Relaxed structures: F-43m ZnS(110) on I-42d AgAlS2(110)

4 cells of ZnS(110) on 2 of AgAlS2(110), with [1-12] along [1-11]; the film is strained by +4.9% and −3.1% in the plane and +0.3% along its normal. The learned potential PET-MAD placed the film on the substrate, for up to three pairs of terminations. DFT then relaxed up to 6 Å on each side of the interface, with the rest of the substrate held and the rest of the film rigid, and the same atoms of each slab alone.

The interface (18 Ag, 18 Al, 76 S and 40 Zn atoms), relaxed in r2SCAN+rVV10:
152
Lattice="6.5342 0 0 -3.0976 12.696 0 0 0 50.4" pbc="T T F"
S 4.639 3.828 7.216
S 3.09 10.176 7.216
S 2.456 0.876 7.88
S 0.907 7.224 7.88
Ag -1.298 5.989 8.197
Ag -2.847 12.337 8.197
Al 2.968 2.999 8.259
Al 1.419 9.347 8.259
Ag 5.514 3.275 9.516
Ag 3.965 9.623 9.516
S 1.521 4.042 9.599
S -0.028 10.39 9.599
Al 1.729 6.293 9.738
Al 0.18 12.641 9.738
S 5.388 0.724 9.988
S 3.84 7.072 9.988
S 2.159 0.625 11.595
S 0.61 6.973 11.595
Al 0.005 0.001 11.781
Ag 2.505 3.14 11.791
Al -1.544 6.349 11.781
Ag 0.956 9.488 11.791
S 4.874 4.096 11.915
S 3.325 10.443 11.915
S 5.634 0.933 13.612
S 4.085 7.281 13.612
Ag 3.267 0 13.79
Al -0.774 3.174 13.79
Ag 1.718 6.348 13.79
Al -2.323 9.522 13.79
S 1.372 3.828 13.968
S -0.176 10.175 13.968
S 4.639 3.828 15.63
S 3.091 10.175 15.63
Ag 0 0 15.808
Al 2.493 3.174 15.808
Ag -1.549 6.348 15.808
Al 0.944 9.522 15.808
S 2.367 0.933 15.985
S 0.818 7.281 15.985
S 1.592 4.107 17.648
S 0.043 10.455 17.648
Al 3.267 0 17.825
Ag -0.774 3.174 17.825
Al 1.718 6.348 17.825
Ag -2.323 9.522 17.825
S 5.414 0.654 18.003
S 3.865 7.002 18.003
S 2.143 0.695 19.614
S 0.567 7.03 19.693
Ag 2.706 3.251 19.801
Al -3.076 12.649 19.807
Al 4.966 6.342 19.858
Ag 0.583 9.572 20.037
S 3.046 10.441 19.986
S 5.11 4.097 20.072
S 3.691 7.227 21.505
Ag 0.436 12.64 21.525
S 5.872 0.959 21.691
Al -0.317 3.208 21.851
Al 3.792 9.431 21.861
Ag 1.429 6.158 22.076
S -0.698 10.341 22.115
S 1.892 3.657 22.249
S -0.283 7.147 23.609
Ag 0.634 0.42 23.696
S 5.257 3.937 23.697
Al 0.303 9.267 23.795
S 2.526 9.811 23.765
Al 3.368 2.811 23.853
S 3.103 0.616 23.97
Ag 3.738 6.188 23.963
Zn 3.557 10.356 25.83
S 1.998 6.304 25.894
Zn -0.237 7.127 25.892
S -0.699 9.592 25.878
Zn 4.088 0.608 26.038
S 3.2 12.654 25.984
S 3.579 2.986 26.216
Zn 1.727 4.216 26.56
S -1.468 6.352 27.741
Zn 0.853 0.697 27.842
Zn 4.912 4.027 27.824
S 2.541 9.477 27.784
Zn 2.843 7.156 27.85
Zn 0.325 10.275 27.866
S 0.488 3.067 27.99
S -0.046 12.579 27.95
S 1.674 6.307 29.716
S -0.793 9.443 29.744
Zn 3.526 10.287 29.745
Zn 4.174 0.793 29.759
S 3.933 3.149 29.77
Zn 1.741 3.955 29.781
Zn -0.546 7.102 29.764
S 3.267 12.63 29.792
Zn 0.929 0.764 31.659
S 0.73 3.118 31.659
Zn 5.055 3.938 31.659
S 4.856 6.292 31.659
Zn 2.647 7.112 31.659
S 2.448 9.466 31.659
Zn 0.239 10.286 31.659
S 0.04 12.64 31.659
Zn 4.196 0.764 33.564
S 3.997 3.118 33.564
Zn 1.788 3.938 33.564
S 1.589 6.292 33.564
Zn -0.62 7.112 33.564
S -0.819 9.466 33.564
Zn 3.506 10.286 33.564
S 3.307 12.64 33.564
Zn 0.929 0.764 35.468
S 0.73 3.118 35.468
Zn 5.055 3.938 35.468
S 4.856 6.292 35.468
Zn 2.647 7.112 35.468
S 2.448 9.466 35.468
Zn 0.239 10.286 35.468
S 0.04 12.64 35.468
Zn 4.196 0.764 37.373
S 3.997 3.118 37.373
Zn 1.788 3.938 37.373
S 1.589 6.292 37.373
Zn -0.62 7.112 37.373
S -0.819 9.466 37.373
Zn 3.506 10.286 37.373
S 3.307 12.64 37.373
Zn 0.937 0.768 39.255
S 0.744 3.126 39.294
Zn 5.063 3.942 39.255
S 4.87 6.3 39.294
Zn 2.655 7.116 39.255
S 2.462 9.474 39.294
Zn 0.247 10.29 39.255
S 0.054 12.648 39.294
S 3.999 3.115 41.169
S 1.592 6.289 41.169
S -0.816 9.463 41.169
S 3.31 12.637 41.169
Zn 4.197 0.76 41.251
Zn 1.789 3.934 41.251
Zn -0.619 7.108 41.251
Zn 3.507 10.282 41.251
Zn 1.231 0.996 42.67
Zn 5.357 4.17 42.67
Zn 2.949 7.344 42.67
Zn 0.541 10.518 42.67
S 0.804 3.172 43.191
S 4.93 6.346 43.191
S 2.522 9.52 43.191
S 0.114 12.694 43.191

The strained slab of F-43m ZnS(110) alone (40 S and 40 Zn atoms), relaxed in r2SCAN+rVV10:
80
Lattice="6.5342 0 0 -3.0976 12.696 0 0 0 30.72" pbc="T T F"
S 6.47 0.001 6.683
S 4.063 3.174 6.686
S 1.655 6.348 6.685
S -0.754 9.522 6.687
Zn 4.49 0.999 7.206
Zn 2.083 4.173 7.207
Zn -0.325 7.347 7.207
Zn 3.801 10.521 7.207
Zn 0.921 0.763 8.627
Zn 5.049 3.938 8.628
Zn 2.641 7.111 8.628
Zn 0.234 10.286 8.628
S 0.725 3.119 8.714
S 4.852 6.294 8.714
S 2.445 9.466 8.714
S 0.035 12.642 8.714
Zn 4.199 0.774 10.624
S 4.004 3.131 10.587
Zn 1.791 3.948 10.623
S 1.596 6.305 10.587
Zn -0.617 7.122 10.624
S -0.811 9.479 10.587
Zn 3.51 10.296 10.623
S 3.315 12.653 10.587
Zn 0.922 0.767 12.506
S 0.723 3.121 12.506
Zn 5.048 3.941 12.506
S 4.849 6.295 12.506
Zn 2.64 7.115 12.506
S 2.441 9.469 12.506
Zn 0.232 10.289 12.506
S 0.033 12.643 12.506
Zn 4.189 0.767 14.411
S 3.99 3.121 14.411
Zn 1.781 3.941 14.411
S 1.582 6.295 14.411
Zn -0.627 7.115 14.411
S -0.826 9.469 14.411
Zn 3.499 10.289 14.411
S 3.3 12.643 14.411
Zn 0.922 0.767 16.315
S 0.723 3.121 16.315
Zn 5.048 3.941 16.315
S 4.849 6.295 16.315
Zn 2.64 7.115 16.315
S 2.441 9.469 16.315
Zn 0.232 10.289 16.315
S 0.033 12.643 16.315
Zn 4.189 0.767 18.22
S 3.99 3.121 18.22
Zn 1.781 3.941 18.22
S 1.582 6.295 18.22
Zn -0.627 7.115 18.22
S -0.826 9.469 18.22
Zn 3.499 10.289 18.22
S 3.3 12.643 18.22
Zn 0.93 0.772 20.102
S 0.736 3.13 20.141
Zn 5.056 3.946 20.102
S 4.863 6.304 20.141
Zn 2.648 7.12 20.102
S 2.455 9.478 20.141
Zn 0.24 10.294 20.102
S 0.047 12.652 20.141
S 3.992 3.119 22.015
S 1.584 6.293 22.015
S -0.824 9.467 22.015
S 3.303 12.641 22.015
Zn 4.19 0.764 22.097
Zn 1.782 3.938 22.097
Zn -0.626 7.112 22.097
Zn 3.5 10.286 22.097
Zn 1.224 1 23.517
Zn 5.35 4.173 23.517
Zn 2.942 7.348 23.517
Zn 0.534 10.522 23.517
S 3.204 0.002 24.038
S 0.797 3.175 24.038
S 4.923 6.35 24.038
S 2.515 9.524 24.038
